Relaxed point defects in Sn3GeO8 (Immm)

Each is one defect in a periodic cell, named by the atoms that it adds and removes. Nearby atoms may have rearranged, and its site needn't be the most stable one. Unless it was free, the lattice is the bulk crystal's, which may come from another functional.

Sb in place of one Ge atom (Ge20O168SbSn63, charge +1), relaxed in r2SCAN:
252
Lattice="-6.2385 0 -13.2539 0 13.218 6.627 15.5963 -3.3045 -3.3135" pbc="T T T"
O 7.836 -0.002 -14.523
O 6.243 -2.001 -13.252
O 9.358 -2.003 -13.253
Ge -3.123 0.001 -13.251
Sb 9.357 0 -13.254
O 3.114 1.959 -13.254
O 6.246 1.999 -13.255
O 9.359 2.003 -13.256
Sn -0.012 0.001 -13.247
Ge 3.088 -0.001 -13.247
Sn 6.165 -0.001 -13.247
O -4.578 0.005 -12.001
O -1.675 0.008 -12.003
O 1.651 0.001 -12.002
O 4.543 0 -11.998
O 7.84 0.001 -11.98
O -4.721 3.304 -11.215
O -1.424 3.305 -11.196
O 1.468 3.303 -11.191
O 4.795 3.298 -11.19
O 7.698 3.3 -11.193
O 9.358 -1.296 -9.981
O 9.358 1.295 -9.978
O 3.119 -1.306 -9.935
O 6.238 -1.342 -9.937
Sn -1.557 0.005 -9.938
Sn 1.565 -0.003 -9.934
Sn 4.671 -0.001 -9.924
Sn 7.793 -0.001 -9.887
Sn 10.922 -0.001 -9.894
O -3.127 1.306 -9.938
O 0.006 1.345 -9.939
O 3.12 1.303 -9.936
O 6.239 1.34 -9.937
Sn -3.047 3.306 -9.947
Ge 0.03 3.305 -9.947
Sn 3.132 3.304 -9.947
Ge 6.243 3.305 -9.942
Sn 9.361 3.306 -9.942
O -3.125 5.306 -9.944
O 0.008 5.264 -9.945
O 3.125 5.304 -9.947
O 6.244 5.265 -9.945
O 9.358 5.305 -9.945
Sn -1.554 6.607 -9.943
Sn 1.571 6.611 -9.942
Sn 4.678 6.61 -9.941
Sn 7.804 6.611 -9.941
Sn -4.652 6.658 -9.943
O 3.124 7.915 -9.939
O 9.358 7.916 -9.936
O 6.241 7.955 -9.939
O -4.718 3.306 -8.671
O -1.424 3.306 -8.697
O 1.468 3.305 -8.703
O 4.793 3.303 -8.701
O 7.699 3.293 -8.701
O 11.024 3.292 -8.7
O -1.454 9.919 -8.694
O 1.451 9.916 -8.694
O 4.785 9.921 -8.694
O 7.692 9.918 -8.689
O -1.668 0.005 -7.871
O 1.666 -0.002 -7.868
O 4.574 -0.003 -7.861
O 10.8 -0.001 -7.855
O -4.572 6.605 -7.88
O -1.667 6.602 -7.875
O 1.668 6.606 -7.874
O 4.573 6.604 -7.874
O 7.904 6.609 -7.871
O 10.813 6.608 -7.869
O 7.908 -0.002 -7.849
Sn 14.032 -3.296 -6.629
O 9.356 -1.958 -6.623
O 12.475 -1.995 -6.627
Sn -0.001 0 -6.627
Ge 3.116 -0.001 -6.621
Sn 6.231 -0.003 -6.606
Ge 9.354 -0.002 -6.599
Sn 12.476 0 -6.628
O -3.119 1.963 -6.626
O 0.002 2.001 -6.631
O 3.121 1.959 -6.628
O 6.241 1.994 -6.631
O 9.36 1.954 -6.625
O 12.479 1.994 -6.628
Sn -1.55 3.304 -6.628
Sn 1.56 3.305 -6.639
Sn 4.685 3.299 -6.635
Sn 7.796 3.296 -6.626
Sn 10.922 3.297 -6.626
O -3.119 4.644 -6.625
O 0.002 4.607 -6.631
O 3.124 4.645 -6.631
O 6.243 4.598 -6.635
O 9.359 4.639 -6.631
Ge -3.115 6.61 -6.628
Sn 0.002 6.608 -6.631
Ge 3.119 6.607 -6.629
Sn 6.235 6.593 -6.628
Ge 9.358 6.594 -6.628
O -3.122 8.568 -6.629
O -0.006 8.607 -6.629
O 3.116 8.57 -6.628
O 6.217 8.594 -6.628
O 9.358 8.562 -6.628
Sn -4.684 9.914 -6.626
Sn -1.559 9.914 -6.626
Sn 1.548 9.911 -6.624
Sn 4.673 9.915 -6.627
Sn 7.772 9.867 -6.626
O -0.005 11.218 -6.62
O -3.123 11.259 -6.622
O 3.11 11.258 -6.623
O -1.667 0.003 -5.383
O 1.663 0.002 -5.38
O 4.566 0.001 -5.373
O 7.902 0 -5.369
O 10.815 0 -5.375
O -1.665 6.605 -5.385
O 1.666 6.607 -5.385
O 4.572 6.603 -5.383
O 7.904 6.608 -5.385
O 10.813 6.608 -5.384
O -1.457 3.304 -4.565
O 1.456 3.305 -4.573
O 4.794 3.305 -4.568
O 7.695 3.303 -4.56
O 11.025 3.301 -4.558
O -1.453 9.905 -4.556
O 1.452 9.91 -4.555
O 4.784 9.918 -4.559
O 7.693 9.917 -4.564
O 11.022 9.916 -4.563
Sn 14.032 -0.001 -3.36
Sn 15.594 -3.304 -3.314
O 6.234 -1.34 -3.31
O 9.354 -1.303 -3.311
O 12.476 -1.34 -3.315
Sn 1.563 0.01 -3.314
Sn 4.673 0.007 -3.305
Sn 7.797 0.001 -3.303
Sn 10.908 -0.001 -3.312
O 3.118 1.311 -3.31
O 6.238 1.346 -3.312
O 9.356 1.304 -3.31
O 12.476 1.34 -3.314
O -0.002 1.351 -3.317
Ge 0.004 3.307 -3.341
Sn 3.127 3.308 -3.337
Ge 6.243 3.306 -3.318
Sn 9.359 3.304 -3.314
Ge 12.476 3.305 -3.315
O 0.002 5.262 -3.318
O 3.119 5.304 -3.313
O 6.24 5.267 -3.317
O 9.36 5.305 -3.315
O 12.478 5.264 -3.312
Sn -1.56 6.603 -3.317
Sn 1.565 6.609 -3.318
Sn 4.676 6.608 -3.314
Sn 7.803 6.608 -3.314
Sn 10.914 6.609 -3.314
O -3.118 7.901 -3.313
O 0 7.948 -3.309
O 3.12 7.911 -3.311
O 9.358 7.915 -3.32
O 6.24 7.954 -3.317
O 12.476 7.954 -3.314
Sn -3.114 9.897 -3.31
Ge 0 9.911 -3.311
Sn 3.118 9.911 -3.311
Ge 6.235 9.911 -3.313
Sn 9.356 9.912 -3.311
O -3.097 11.899 -3.311
O -0.001 11.875 -3.309
Sn -4.653 13.17 -3.311
O -1.443 3.306 -2.086
O 1.45 3.306 -2.093
O 4.784 3.308 -2.08
O 7.693 3.307 -2.072
O 11.026 3.299 -2.069
O 13.932 3.301 -2.063
O -1.452 9.905 -2.066
O 1.452 9.911 -2.067
O 4.785 9.913 -2.069
O 7.693 9.925 -2.072
O 11.021 9.927 -2.071
O 1.661 0.014 -1.24
O 4.565 0.002 -1.239
O 7.89 0 -1.238
O 10.781 -0.002 -1.243
O -1.664 6.594 -1.242
O 1.664 6.597 -1.243
O 4.573 6.61 -1.245
O 7.906 6.612 -1.246
O 10.81 6.617 -1.246
O 14.141 6.611 -1.241
Sn 1.564 3.307 -0.055
O 0.001 2.01 0.038
O 3.118 1.966 -0.004
O 6.237 2.002 -0.004
Sn 4.687 3.308 -0.018
Sn 7.793 3.308 -0.005
Sn 10.915 3.301 -0.002
Sn 14.011 3.351 -0.001
O -0.001 4.6 0.04
O 3.12 4.648 -0.005
O 6.239 4.611 -0.004
O 9.359 4.648 -0.003
O 12.456 4.623 -0.001
Sn 0 6.61 -0.001
Ge 3.122 6.613 -0.002
Sn 6.24 6.611 -0.001
Ge 9.357 6.612 -0.002
Sn 12.472 6.625 -0.001
O -0.001 8.608 0.008
O 3.117 8.569 0.003
O 6.239 8.611 -0.002
O 9.358 8.575 -0.004
O 12.477 8.621 0
Sn -1.556 9.914 0.002
Sn 1.554 9.915 0.001
Sn 4.682 9.913 0.001
Sn 7.793 9.914 0.003
Sn 10.918 9.917 0.003
O -0.002 11.218 0.002
O 6.239 11.218 -0.001
O 3.118 11.256 0.004
Ge -3.118 13.217 0.001
O 1.664 6.606 1.25
O 4.572 6.605 1.245
O 7.906 6.612 1.243
O 10.81 6.617 1.243
O 14.141 6.611 1.243
O 1.453 9.915 2.072
O 4.786 9.919 2.069
O 7.69 9.916 2.07
O 11.023 9.917 2.071
O 13.93 9.927 2.072
O 3.142 7.929 3.314
O -0.001 7.961 3.314
O 6.241 7.952 3.313
Ge 0 9.929 3.315
Sn 3.124 9.93 3.314
Ge 6.238 9.916 3.316
Sn 9.354 9.915 3.315
Ge 12.473 9.913 3.314
O -0.001 11.884 3.319
O 3.115 11.925 3.321
O 1.454 9.914 4.558
